Relaxed structures: Pm-3m Cu3Au(110) on I41/amd ScVO4(101)

3 cells of Cu3Au(110) on 2 of ScVO4(101), with [1-11] along [010]; the film is strained by +5.0% and +0.0% in the plane and −1.4% along its normal. The learned potential PET-MAD placed the film on the substrate, for up to three pairs of terminations. DFT then relaxed up to 6 Å on each side of the interface, with the rest of the substrate held and the rest of the film rigid, and the same atoms of each slab alone.

The interface (15 Au, 45 Cu, 64 O, 16 Sc and 16 V atoms), relaxed in r2SCAN+rVV10:
156
Lattice="-4.0377 5.4402 0 -7.3299 -5.4402 0 0 0 43.2" pbc="T T F"
O -7.446 -3.023 6.691
O -9.096 -0.81 6.695
O -3.412 -0.81 6.695
O -5.799 2.417 6.691
Sc -6.025 -4.469 6.936
Sc -4.379 0.971 6.936
O -6.094 -0.301 7.206
O -0.411 -0.301 7.206
O -8.496 2.129 7.39
O -2.812 2.129 7.39
V -8.761 -2.283 7.46
V -3.078 -2.283 7.46
O -6.231 -4.625 8.943
V -5.992 -0.227 8.852
V -0.309 -0.227 8.852
O -4.585 0.815 8.943
O -8.622 -2.18 9.191
O -2.938 -2.18 9.191
O -5.814 -1.741 9.604
O -7.388 0.384 9.605
O -1.704 0.384 9.605
O -4.168 3.7 9.604
Sc -4.721 -3.502 9.916
Sc -3.075 1.938 9.916
Sc -7.65 -1.459 11.019
Sc -1.967 -1.459 11.019
O -6.631 -3.28 11.389
O -9.098 0.042 11.39
O -3.414 0.042 11.39
O -4.985 2.161 11.389
O -3.779 -2.805 11.619
O -2.133 2.635 11.619
O -6.151 -0.347 12.107
O -0.468 -0.347 12.107
V -6.429 -4.772 12.172
V -4.783 0.668 12.172
V -9.271 -2.663 13.308
V -3.587 -2.663 13.308
O -7.903 -1.647 13.373
O -2.219 -1.647 13.373
O -6.237 -4.629 13.861
O -4.591 0.811 13.861
O -4.955 -2.048 14.119
O -7.433 1.29 14.119
O -1.75 1.29 14.119
O -3.309 3.392 14.119
Sc -6.429 -0.553 14.443
Sc -0.746 -0.553 14.443
Sc -5.234 -3.884 15.578
Sc -3.587 1.556 15.578
O -6.707 -2.389 15.902
O -8.267 -0.288 15.902
O -2.583 -0.288 15.902
O -5.061 3.051 15.902
O -7.071 -5.248 16.16
O -5.425 0.192 16.16
O -3.76 -2.79 16.647
O -2.114 2.65 16.647
V -8.075 -1.775 16.713
V -2.392 -1.775 16.713
V -6.88 -5.106 17.848
V -5.234 0.334 17.848
O -5.511 -4.091 17.914
O -3.865 1.35 17.914
O -7.901 -1.663 18.411
O -2.243 -1.663 18.421
O -5.049 -1.165 18.647
O -6.611 0.946 18.629
O -3.409 4.273 18.623
O -0.948 0.907 18.663
Sc -2.396 2.442 18.967
Sc -8.043 2.458 19.028
Sc -1.219 -0.887 20.018
Sc -6.846 -0.956 20.071
O -5.801 -2.785 20.39
O -8.268 0.576 20.483
O -4.211 2.744 20.474
O -2.619 0.606 20.617
O -8.779 -2.327 20.708
O -2.92 -2.133 20.844
O -5.393 0.24 21.068
O -11.06 0.115 21.152
V -9.672 1.173 21.226
V -4.031 1.271 21.315
O -7.06 -1.316 22.306
V -8.493 -2.266 22.379
V -2.899 -2.122 22.568
O -5.542 -4.106 22.91
O -4.141 1.392 23.024
Sc -5.83 0.022 23.134
O -6.951 1.728 23.141
O -5.487 4.135 23.11
O -8.356 -3.789 23.179
O -4.303 -1.387 23.241
O -9.669 -1.406 23.261
Sc -11.211 -0.033 23.258
Cu -8.675 1.424 24.822
Cu -4.589 1.578 25.017
Cu -8.578 -3.709 25.136
Cu -8.689 -1.193 25.078
Cu -4.608 -1.521 25.182
Cu -5.167 3.985 25.16
Au -6.61 0.055 26.005
Au -10.653 0.198 26.123
Cu -6.618 -2.576 26.158
Cu -6.83 2.644 26.238
Au -2.895 0.092 26.269
Cu -3.091 2.956 26.293
Cu -8.704 1.46 27.392
Cu -8.464 -3.892 27.547
Cu -8.529 -1.177 27.508
Cu -4.885 1.475 27.488
Cu -4.75 -1.251 27.557
Cu -5.016 4.195 27.567
Cu -6.716 0.128 28.749
Au -6.589 -2.6 28.794
Cu -10.497 0.133 28.776
Cu -2.939 0.127 28.833
Au -6.857 2.812 28.809
Au -3.058 2.86 28.835
Cu -8.553 -1.239 30.074
Cu -4.764 -1.239 30.074
Cu -8.677 1.481 30.074
Cu -4.888 1.481 30.074
Cu -1.099 1.481 30.074
Cu -5.012 4.201 30.074
Cu -6.596 -2.599 31.372
Au -10.51 0.121 31.372
Au -6.721 0.121 31.372
Au -2.932 0.121 31.372
Cu -6.845 2.841 31.372
Cu -3.056 2.841 31.372
Cu -8.553 -1.232 32.667
Cu -4.763 -1.232 32.667
Cu -8.679 1.476 32.668
Cu -4.889 1.476 32.668
Cu -1.1 1.476 32.668
Cu -5.012 4.208 32.667
Au -6.595 -2.599 33.923
Cu -10.517 0.122 33.945
Cu -6.728 0.122 33.945
Cu -2.939 0.122 33.945
Au -6.844 2.841 33.923
Au -3.054 2.841 33.923
Cu -8.427 -3.953 35.288
Cu -8.554 -1.245 35.289
Cu -4.765 -1.245 35.289
Cu -8.676 1.487 35.288
Cu -4.886 1.487 35.288
Cu -5.014 4.195 35.289
Cu -6.599 -2.599 36.449
Cu -6.848 2.841 36.449
Cu -3.059 2.841 36.449
Au -10.509 0.12 36.497
Au -6.72 0.12 36.497
Au -2.93 0.12 36.497

The strained slab of Pm-3m Cu3Au(110) alone (15 Au and 45 Cu atoms), relaxed in r2SCAN+rVV10:
60
Lattice="-4.0377 5.4402 0 -7.3299 -5.4402 0 0 0 25.6" pbc="T T F"
Cu -8.419 -3.823 7.123
Cu -8.56 -1.353 7.122
Cu -4.77 -1.356 7.122
Cu -8.667 1.614 7.123
Cu -4.877 1.616 7.123
Cu -5.019 4.085 7.122
Au -10.509 0.13 8.1
Au -6.717 0.13 8.1
Au -2.929 0.13 8.1
Cu -6.594 -2.59 8.154
Cu -6.843 2.85 8.154
Cu -3.054 2.851 8.154
Cu -8.545 -1.203 9.538
Cu -4.756 -1.204 9.538
Cu -8.679 1.458 9.539
Cu -4.89 1.458 9.539
Cu -1.101 1.459 9.538
Cu -5.005 4.237 9.538
Au -6.593 -2.593 10.777
Cu -10.507 0.127 10.765
Cu -6.718 0.127 10.765
Cu -2.929 0.127 10.765
Au -6.842 2.847 10.777
Au -3.053 2.848 10.777
Cu -8.426 -3.953 12.055
Cu -8.55 -1.233 12.055
Cu -4.761 -1.233 12.055
Cu -8.674 1.487 12.055
Cu -4.885 1.487 12.055
Cu -5.009 4.208 12.055
Cu -6.593 -2.593 13.353
Au -10.507 0.127 13.353
Au -6.718 0.127 13.353
Au -2.929 0.127 13.353
Cu -6.842 2.848 13.353
Cu -3.053 2.848 13.353
Cu -8.427 -3.958 14.648
Cu -8.55 -1.226 14.648
Cu -4.76 -1.226 14.648
Cu -8.676 1.482 14.648
Cu -4.886 1.482 14.648
Cu -5.009 4.215 14.648
Au -6.592 -2.592 15.904
Cu -10.514 0.129 15.926
Cu -6.725 0.129 15.926
Cu -2.936 0.129 15.926
Au -6.841 2.848 15.904
Au -3.051 2.848 15.904
Cu -8.424 -3.947 17.268
Cu -8.551 -1.239 17.27
Cu -4.762 -1.239 17.27
Cu -8.673 1.493 17.268
Cu -4.883 1.493 17.268
Cu -5.011 4.202 17.27
Cu -6.596 -2.592 18.43
Cu -6.845 2.848 18.43
Cu -3.056 2.848 18.43
Au -10.506 0.127 18.478
Au -6.717 0.127 18.478
Au -2.927 0.127 18.478

The interface (15 Au, 45 Cu, 64 O, 16 Sc and 16 V atoms), relaxed in r2SCAN+rVV10:
156
Lattice="-4.0377 5.4402 0 -7.3299 -5.4402 0 0 0 43.2" pbc="T T F"
O -7.446 -3.023 6.556
O -9.096 -0.81 6.559
O -3.412 -0.81 6.559
O -5.799 2.417 6.556
Sc -6.025 -4.469 6.801
Sc -4.379 0.971 6.801
O -6.094 -0.301 7.07
O -0.411 -0.301 7.07
V -8.761 -2.283 7.324
V -3.078 -2.283 7.324
O -8.496 2.129 7.254
O -2.812 2.129 7.254
V -5.992 -0.227 8.716
V -0.309 -0.227 8.716
O -6.231 -4.625 8.807
O -4.585 0.815 8.807
O -8.622 -2.18 9.055
O -2.938 -2.18 9.055
O -5.814 -1.741 9.468
O -7.388 0.384 9.47
O -1.704 0.384 9.47
O -4.168 3.7 9.468
Sc -4.721 -3.502 9.781
Sc -3.075 1.938 9.781
Sc -7.65 -1.459 10.883
Sc -1.967 -1.459 10.883
O -6.631 -3.28 11.254
O -9.098 0.042 11.254
O -3.414 0.042 11.254
O -4.985 2.161 11.254
O -3.779 -2.805 11.484
O -2.133 2.635 11.484
V -6.429 -4.772 12.037
O -6.151 -0.347 11.971
O -0.468 -0.347 11.971
V -4.783 0.668 12.037
V -9.271 -2.663 13.172
V -3.587 -2.663 13.172
O -7.903 -1.647 13.238
O -2.219 -1.647 13.238
O -6.237 -4.629 13.725
O -4.591 0.811 13.725
O -4.955 -2.048 13.983
O -7.433 1.29 13.983
O -1.75 1.29 13.983
O -3.309 3.392 13.983
Sc -6.429 -0.553 14.307
Sc -0.746 -0.553 14.307
Sc -5.234 -3.884 15.442
Sc -3.587 1.556 15.442
O -6.707 -2.389 15.766
O -8.267 -0.288 15.766
O -2.583 -0.288 15.766
O -5.061 3.051 15.766
O -7.071 -5.248 16.024
O -5.425 0.192 16.024
O -3.76 -2.79 16.511
O -2.114 2.65 16.511
V -8.075 -1.775 16.577
V -2.392 -1.775 16.577
V -6.88 -5.106 17.712
V -5.234 0.334 17.712
O -5.511 -4.091 17.778
O -3.865 1.35 17.778
O -7.952 -1.667 18.295
O -2.234 -1.65 18.279
O -5.067 -1.158 18.499
O -6.604 0.947 18.513
O -0.93 0.958 18.496
O -3.409 4.27 18.5
Sc -4.033 -2.979 18.857
Sc -2.395 2.452 18.903
Sc -6.917 -0.86 19.875
Sc -1.245 -0.918 19.96
O -5.917 -2.677 20.289
O -8.28 0.704 20.304
O -2.619 0.667 20.332
O -4.259 2.683 20.276
O -3.145 -2.17 20.626
O -8.588 -1.975 20.865
O -11.077 0.174 20.908
V -5.684 -4.182 21.042
O -5.425 0.074 21.094
V -4.068 1.189 21.091
V -6.91 3.279 22.317
O -5.482 4.23 22.313
V -8.575 -2.083 22.589
O -5.625 -4.1 22.7
O -3.917 1.356 22.739
Sc -7.34 -5.393 22.967
O -8.453 -3.689 23.04
O -6.686 1.731 22.958
O -7.176 -1.245 23.24
Sc -5.553 0.034 23.234
O -4.067 -1.4 23.315
O -10.006 -1.44 23.353
Cu -3.423 -1.325 25.209
Cu -7.143 -1.365 25.257
Au -3.381 1.341 25.31
Cu -3.181 4.009 25.264
Au -6.831 -4.089 25.405
Au -7.186 1.429 25.356
Cu -1.38 -0.083 26.405
Cu -5.25 -0.003 26.474
Cu -5.289 2.787 26.461
Cu -8.83 -2.812 26.594
Cu -5.082 -2.667 26.581
Cu -8.939 0.035 26.61
Au -7.024 -1.367 27.812
Au -3.209 -1.339 27.776
Cu -7.12 1.381 27.849
Cu -3.369 1.353 27.824
Au -3.468 4.071 27.797
Cu -6.893 -4.094 27.892
Cu -8.855 -2.702 29.141
Cu -5.047 -2.686 29.135
Cu -8.97 -0.013 29.144
Cu -5.18 -0.004 29.109
Cu -1.395 0.002 29.102
Cu -5.306 2.741 29.112
Au -6.89 -4.072 30.387
Cu -7.014 -1.352 30.387
Cu -3.225 -1.351 30.387
Au -7.139 1.369 30.387
Au -3.349 1.369 30.387
Cu -3.474 4.089 30.387
Cu -8.847 -2.712 31.686
Cu -5.058 -2.712 31.686
Cu -8.971 0.009 31.686
Cu -5.182 0.009 31.686
Cu -1.393 0.009 31.686
Cu -5.306 2.729 31.686
Cu -6.892 -4.071 32.992
Au -7.013 -1.352 32.966
Au -3.224 -1.352 32.966
Cu -7.14 1.369 32.992
Cu -3.351 1.369 32.992
Au -3.473 4.089 32.966
Cu -8.851 -2.745 34.205
Cu -5.061 -2.745 34.205
Cu -8.968 0.043 34.205
Cu -5.178 0.043 34.205
Cu -1.389 0.043 34.205
Cu -5.31 2.695 34.205
Cu -7.015 -1.35 35.59
Cu -3.226 -1.35 35.59
Cu -3.475 4.09 35.59
Au -6.89 -4.071 35.656
Au -7.138 1.369 35.656
Au -3.349 1.369 35.656
Cu -8.842 -2.583 36.62
Cu -5.053 -2.583 36.62
Cu -8.977 -0.119 36.62
Cu -5.188 -0.119 36.62
Cu -1.399 -0.119 36.62
Cu -5.302 2.857 36.62

The strained slab of Pm-3m Cu3Au(110) alone (15 Au and 45 Cu atoms), relaxed in r2SCAN+rVV10:
60
Lattice="-4.0377 5.4402 0 -7.3299 -5.4402 0 0 0 25.6" pbc="T T F"
Au -6.89 -4.061 7.142
Au -7.139 1.38 7.142
Au -3.35 1.38 7.142
Cu -7.014 -1.341 7.161
Cu -3.225 -1.34 7.161
Cu -3.475 4.1 7.161
Cu -8.847 -2.675 8.327
Cu -5.058 -2.674 8.327
Cu -8.97 -0.007 8.326
Cu -5.182 -0.006 8.327
Cu -1.393 -0.005 8.327
Cu -5.307 2.766 8.328
Cu -6.892 -4.059 9.682
Au -7.015 -1.339 9.689
Au -3.226 -1.339 9.689
Cu -7.138 1.381 9.682
Cu -3.35 1.381 9.682
Au -3.474 4.101 9.689
Cu -8.848 -2.703 10.961
Cu -5.059 -2.703 10.961
Cu -8.97 0.026 10.96
Cu -5.181 0.025 10.961
Cu -1.392 0.025 10.961
Cu -5.307 2.738 10.961
Au -6.89 -4.059 12.244
Cu -7.014 -1.338 12.244
Cu -3.225 -1.338 12.244
Au -7.138 1.382 12.244
Au -3.349 1.382 12.244
Cu -3.473 4.102 12.244
Cu -8.847 -2.698 13.543
Cu -5.057 -2.698 13.543
Cu -8.971 0.022 13.543
Cu -5.182 0.022 13.543
Cu -1.392 0.022 13.543
Cu -5.306 2.742 13.543
Cu -6.891 -4.058 14.849
Au -7.013 -1.338 14.823
Au -3.224 -1.338 14.823
Cu -7.14 1.382 14.849
Cu -3.351 1.382 14.849
Au -3.472 4.102 14.823
Cu -8.851 -2.732 16.062
Cu -5.061 -2.732 16.062
Cu -8.967 0.056 16.062
Cu -5.178 0.056 16.062
Cu -1.389 0.056 16.062
Cu -5.31 2.708 16.062
Cu -7.015 -1.337 17.447
Cu -3.226 -1.337 17.447
Cu -3.474 4.103 17.447
Au -6.89 -4.058 17.513
Au -7.138 1.382 17.513
Au -3.349 1.382 17.513
Cu -8.842 -2.57 18.478
Cu -5.053 -2.57 18.478
Cu -8.977 -0.106 18.478
Cu -5.188 -0.106 18.478
Cu -1.398 -0.106 18.478
Cu -5.301 2.87 18.478
